Relaxed point defects in SrGe4O9 (P321)

Each is one defect in a periodic cell, named by the atoms that it adds and removes. Nearby atoms may have rearranged, and its site needn't be the most stable one. Unless it was free, the lattice is the bulk crystal's, which may come from another functional.

One interstitial Mg atom (Ge24MgO54Sr6), relaxed in r2SCAN with the lattice free:
85
Lattice="0.1096 0.011 9.6717 5.5005 9.8165 0.0755 -16.6983 -9.6254 9.466" pbc="T T T"
O -0.216 1.48 1.145
O 4.274 8.872 1.204
Ge -2.099 -0.005 2.324
Ge 0.95 1.801 2.41
Ge 1.091 4.747 2.749
O -3.244 -1.159 3.191
O 0.375 3.236 3.345
O 0.934 6.244 3.64
O -1.361 0.842 3.684
O -5.683 -1.511 4.26
O -7.02 -3.936 4.525
Ge -0.058 0.004 4.827
Sr -1.866 3.198 4.896
Ge -4.017 -0.717 5.019
Ge 0.034 6.572 5.304
O -0.14 1.55 5.913
O 1.634 7.401 5.851
O 0.431 4.914 5.97
O 4.217 8.95 5.999
O -2.925 1.342 6.63
Ge -9.989 -4.632 6.716
O -6.296 -2.551 6.676
Ge -4.676 1.518 7.06
O -8.322 -4.437 7.164
Ge -2.005 -0.045 7.343
Ge 0.984 1.733 7.259
Ge 1.122 4.777 7.562
O -5.47 0.139 7.683
Mg -4.767 -1.684 7.811
O -8.645 -1.772 7.933
O -11.151 -4.818 8.028
Ge -7.417 -3.072 7.975
O 0.45 3.239 8.099
O -12.426 -7.163 8.18
O -2.899 -1.233 8.178
O -4.278 2.755 8.248
O -1.028 0.88 8.5
O 1.078 6.168 8.603
O -6.333 -1.968 9.131
Ge -11.105 -6.28 9.186
O -1.454 5.508 9.303
Sr -7.408 0.3 9.381
Ge -11.158 0.158 9.535
Sr -1.913 3.095 9.517
Sr 3.664 6.698 9.513
Ge -0.064 6.409 10.091
O -12.319 -5.381 10.315
O -4.186 4.128 10.309
O -5.82 2.087 10.495
O -9.763 -0.423 10.681
O 1.369 7.37 10.815
O 0.449 4.82 10.867
O -14.237 -7.409 11.053
O -10.53 -3.025 11.111
O -3.026 1.129 11.071
Ge -10.051 -4.655 11.565
O -6.421 -2.683 11.639
Ge -12.948 -6.329 11.674
Ge -4.682 1.453 11.668
O -5.507 -0.1 11.807
Ge -10.148 -1.529 11.984
O -8.41 -4.654 12.218
Ge -4.855 -1.752 12.206
O -13.867 -4.973 12.411
Ge -7.624 -3.225 12.795
O -11.155 -5.053 12.857
O -8.641 -1.797 12.945
O -4.216 2.417 13.069
O -6.849 2.481 13.082
O -11.356 -1.355 13.249
O -9.877 0.819 13.212
Ge -5.482 3.299 14.128
Sr -12.808 -3.213 14.318
Sr -7.591 0.38 14.351
O -12.211 -5.554 15.098
O -4.106 4.069 15.133
O -5.651 1.9 15.357
O -9.813 -0.378 15.501
O -10.514 -3.041 15.804
O -14.174 -7.511 15.868
Ge -12.969 -6.342 16.459
Ge -10.061 -1.595 16.749
O -13.822 -4.89 17.012
O -11.206 -1.355 18.063
O -9.682 0.864 18.1

One interstitial C atom (CGe24O54Sr6), relaxed in r2SCAN with the lattice free:
85
Lattice="0.0607 0.0053 9.585 5.7058 9.8284 0.0417 0.0118 19.6908 9.5959" pbc="T T T"
O 4.488 8.937 1.189
O 5.549 11.383 1.212
Ge 1.016 1.803 2.456
Ge 3.671 9.846 2.466
Ge 1.087 4.836 2.922
O 0.555 3.226 3.449
O 2.567 8.786 3.409
O 4.465 10.79 3.731
O 1.251 6.01 4.2
O 4.364 15.557 4.28
O 5.501 17.972 4.257
Sr 3.586 6.641 4.794
Ge 5.724 9.827 4.862
Sr 3.963 13.048 4.926
O 1.517 13.519 5.394
Ge 5.609 16.463 5.366
O 4.502 8.908 5.973
O 5.573 11.341 6.011
O 1.307 7.371 6.35
O 2.734 10.966 6.36
O 5.64 14.912 6.418
O 4.308 17.201 6.442
Ge 1.037 11.327 6.67
Ge 1.232 14.461 6.898
O 2.781 4.854 6.972
Ge 3.768 9.829 7.279
O 0.282 9.948 7.44
O 2.931 14.691 7.411
Ge 1.138 4.866 7.625
Ge 1.057 8.393 7.743
O 1.22 12.654 7.834
Ge 3.686 16.259 7.784
O 0.698 3.221 8.131
O 2.75 8.678 8.199
O 4.278 22.229 8.151
O 5.617 24.583 8.162
O 2.586 17.552 8.352
O 4.561 10.775 8.531
O 1.496 5.933 8.968
O 4.585 15.515 9.084
O 5.665 17.892 9.095
Ge 5.606 23.031 9.182
Ge 0.038 19.725 9.636
Sr 3.819 19.688 9.616
Sr 3.922 26.348 9.633
Sr 3.974 13.118 9.717
Ge 0.123 6.546 10.116
O 1.391 13.757 10.151
O 5.644 21.454 10.151
O 4.433 23.863 10.338
O 1.449 19.107 10.75
O 2.722 10.902 10.983
O 0.096 4.972 11.127
O 0.574 16.47 11.06
O 2.495 21.885 11.127
O 1.469 7.237 11.2
O 4.535 17.186 11.254
Ge 1.045 11.281 11.426
Ge 1.129 14.833 11.501
Ge 3.705 23.057 11.709
O 0.179 9.799 11.832
O 2.841 14.894 11.924
Ge 1.015 17.934 11.984
O 2.852 24.485 12.297
Ge 0.974 8.36 12.458
Ge 3.666 16.339 12.5
O 1.436 12.299 12.774
O 5.706 24.325 12.814
O 4.447 22.044 12.916
O 2.482 17.587 12.95
O 5.479 28.122 13.21
O 1.431 20.328 13.3
Ge 0.136 13.011 13.881
Sr 3.715 19.759 14.319
O 0.297 16.418 14.781
O 5.684 21.283 14.976
O 4.671 23.736 15.063
O 1.478 19.114 15.571
C 0.89 16.272 15.819
O 2.577 21.778 15.803
Ge 3.708 23.048 16.327
Ge 1.124 21.441 16.791
Ge 1.211 17.935 16.898
O 1.521 20.313 18.081
O 5.637 28.049 18.133

One interstitial F atom (FGe24O54Sr6, net moment 1 μB), relaxed in r2SCAN with the lattice free:
85
Lattice="0.0441 -0.0501 9.5603 5.5059 9.7843 -0.0251 -16.8188 -9.6333 9.5333" pbc="T T T"
O -0.197 1.547 1.033
O 4.312 8.851 1.101
Ge 0.968 1.806 2.312
Ge -2.083 -0.07 2.383
Ge 1.098 4.814 2.633
O 0.464 3.278 3.226
O -3.047 -1.192 3.364
O -1.213 0.859 3.604
O 1.022 6.209 3.716
O -7.113 -3.917 4.531
O -5.683 -1.576 4.495
Sr -1.888 3.11 4.804
Ge -0.076 6.499 5.248
O -0.073 1.516 5.819
O 0.433 4.903 5.916
O 4.355 8.842 5.877
O -4.16 -2.273 6.009
O -3.142 0.955 6.136
Ge -10.221 -4.606 6.626
Ge -4.739 1.398 6.746
O -6.44 -2.641 6.821
F -1.696 3.364 7.038
Ge -2.112 -0.105 7.127
O -5.643 -0.05 7.152
O -8.738 -4.413 7.485
Ge 1.168 4.784 7.482
Ge -4.896 -1.619 7.637
O -11.392 -5.148 7.822
Ge -7.72 -3.113 7.95
O -8.718 -1.663 7.945
O -3.153 -1.21 8.069
O -4.34 2.422 8.097
O -7.041 2.478 8.128
O 0.72 3.234 8.146
O -1.281 0.782 8.395
O 1.029 6.25 8.455
Ge -5.65 3.254 9.104
O -5.881 -1.583 9.159
Sr -7.652 0.331 9.323
Sr -1.919 3.153 9.288
O -7.09 -3.877 9.376
Ge 0.003 -0.025 9.498
Sr 3.644 6.624 9.479
O -4.266 4.024 10.049
Ge -5.53 -3.167 10.059
O -12.344 -5.506 10.201
O -5.82 1.839 10.323
O -9.886 -0.406 10.556
O 0.308 4.911 10.686
O -10.617 -3.05 10.897
O 1.466 7.317 10.866
O -14.348 -7.419 10.971
O -3.065 0.992 11.005
Ge -10.123 -4.68 11.387
Ge -13.1 -6.297 11.569
Ge -4.694 1.37 11.584
O -6.367 -2.569 11.672
Ge -10.245 -1.567 11.817
O -8.448 -4.632 11.963
O -5.483 -0.108 12.092
O -13.963 -4.851 12.161
Ge -4.688 -1.719 12.423
Ge -7.679 -3.237 12.629
O -11.225 -4.957 12.713
O -8.721 -1.83 12.75
O -4.283 2.525 12.834
O -6.952 2.525 12.859
O -11.404 -1.397 13.125
O -9.902 0.807 13.075
Ge -5.588 3.362 13.858
Sr -13.029 -3.052 14.168
Sr -7.586 0.372 14.156
Ge -16.775 -9.629 14.267
O -12.326 -5.47 14.949
O -4.197 4.087 14.857
O -5.778 1.925 15.061
O -9.826 -0.47 15.307
O -10.728 -3.037 15.737
O -14.239 -7.374 15.765
Ge -12.969 -6.228 16.421
Ge -15.735 -7.808 16.628
Ge -10.243 -1.552 16.624
O -13.894 -4.787 16.966
O -9.935 0.745 17.829
O -11.407 -1.443 17.936
